Relaxed structures from a DFT study of CH3N adsorbed on Cu(111)

They can include metastable forms and reference structures, such as a clean host or a free molecule. Learned potentials proposed many of the starting structures, and made any amorphous part.

A slab (CCu64H3N), relaxed in rev-vdW-DF2 with the first 32 atoms held:
69
Lattice="10.2041 0 0 -5.102 8.837 0 0 0 22.5" pbc="T T F"
Cu 1.276 0.736 6
Cu 3.826 0.736 6
Cu 6.378 0.736 6
Cu 8.929 0.736 6
Cu 0 2.946 6
Cu 2.551 2.946 6
Cu 5.102 2.946 6
Cu 7.653 2.946 6
Cu -1.276 5.155 6
Cu 1.275 5.155 6
Cu 3.826 5.155 6
Cu 6.378 5.155 6
Cu -2.551 7.364 6
Cu 0 7.364 6
Cu 2.551 7.364 6
Cu 5.102 7.364 6
Cu 0 0 8.083
Cu 2.551 0 8.083
Cu 5.102 0 8.083
Cu 7.653 0 8.083
Cu -1.276 2.209 8.083
Cu 1.275 2.209 8.083
Cu 3.826 2.209 8.083
Cu 6.378 2.209 8.083
Cu -2.551 4.418 8.083
Cu 0 4.418 8.083
Cu 2.551 4.418 8.083
Cu 5.102 4.418 8.083
Cu -3.827 6.628 8.083
Cu -1.276 6.628 8.083
Cu 1.276 6.628 8.083
Cu 3.826 6.628 8.083
Cu -0.028 1.493 10.136
Cu -1.298 3.695 10.133
Cu 1.244 3.696 10.136
Cu 3.802 3.692 10.143
Cu 6.354 3.694 10.148
Cu -2.574 5.906 10.148
Cu 2.52 5.906 10.143
Cu -3.847 8.117 10.143
Cu 3.799 8.12 10.143
Cu 2.549 1.474 10.179
Cu 5.078 1.476 10.163
Cu 7.606 1.482 10.177
Cu -0.032 5.927 10.177
Cu 5.075 5.907 10.15
Cu -1.291 8.119 10.163
Cu 1.242 8.12 10.155
Cu 1.222 0.761 12.204
Cu 8.913 0.759 12.201
Cu -0.035 2.966 12.213
Cu 2.503 2.98 12.204
Cu 5.072 3.003 12.188
Cu 7.634 2.983 12.201
Cu -1.317 5.153 12.201
Cu 1.248 5.157 12.201
Cu 3.791 5.173 12.215
Cu 6.341 5.176 12.215
Cu -2.615 7.362 12.188
Cu 2.546 7.367 12.181
Cu 5.069 7.386 12.215
Cu 3.737 0.788 12.314
Cu 6.403 0.8 12.296
Cu -0.042 7.311 12.296
N 5.081 0.012 13.431
C 5.089 0.008 14.891
H 5.085 1.036 15.289
H -0.9 8.324 15.289
H 0.884 8.335 15.28

A slab (CCu64H3N), relaxed in rev-vdW-DF2 with the first 32 atoms held:
69
Lattice="10.2041 0 0 -5.102 8.837 0 0 0 22.5" pbc="T T F"
Cu 1.276 0.736 6
Cu 3.826 0.736 6
Cu 6.378 0.736 6
Cu 8.929 0.736 6
Cu 0 2.946 6
Cu 2.551 2.946 6
Cu 5.102 2.946 6
Cu 7.653 2.946 6
Cu -1.276 5.155 6
Cu 1.275 5.155 6
Cu 3.826 5.155 6
Cu 6.378 5.155 6
Cu -2.551 7.364 6
Cu 0 7.364 6
Cu 2.551 7.364 6
Cu 5.102 7.364 6
Cu 0 0 8.083
Cu 2.551 0 8.083
Cu 5.102 0 8.083
Cu 7.653 0 8.083
Cu -1.276 2.209 8.083
Cu 1.275 2.209 8.083
Cu 3.826 2.209 8.083
Cu 6.378 2.209 8.083
Cu -2.551 4.418 8.083
Cu 0 4.418 8.083
Cu 2.551 4.418 8.083
Cu 5.102 4.418 8.083
Cu -3.827 6.628 8.083
Cu -1.276 6.628 8.083
Cu 1.276 6.628 8.083
Cu 3.826 6.628 8.083
Cu -0.027 1.495 10.139
Cu 2.521 1.485 10.14
Cu 7.63 1.486 10.141
Cu -0.026 5.906 10.147
Cu 5.077 5.911 10.14
Cu -3.848 8.113 10.143
Cu 3.794 8.113 10.139
Cu 5.076 1.489 10.15
Cu -1.306 3.711 10.168
Cu 1.25 3.716 10.165
Cu 3.801 3.697 10.15
Cu 6.35 3.696 10.15
Cu -2.558 5.896 10.166
Cu 2.508 5.897 10.165
Cu -1.283 8.104 10.166
Cu 1.235 8.112 10.168
Cu 1.242 0.758 12.21
Cu 3.788 0.772 12.203
Cu 6.346 0.777 12.2
Cu 8.896 0.755 12.207
Cu -0.038 2.923 12.193
Cu 2.528 2.957 12.204
Cu 5.065 2.967 12.224
Cu 7.602 2.952 12.201
Cu 3.805 5.169 12.204
Cu 6.327 5.171 12.203
Cu -2.615 7.401 12.194
Cu 2.551 7.408 12.193
Cu 5.067 7.382 12.21
Cu -1.361 5.128 12.314
Cu 1.279 5.153 12.307
Cu -0.02 7.451 12.314
N -0.048 5.919 13.459
C -0.045 5.917 14.918
H -0.023 4.887 15.311
H -0.946 6.413 15.316
H 0.837 6.449 15.312
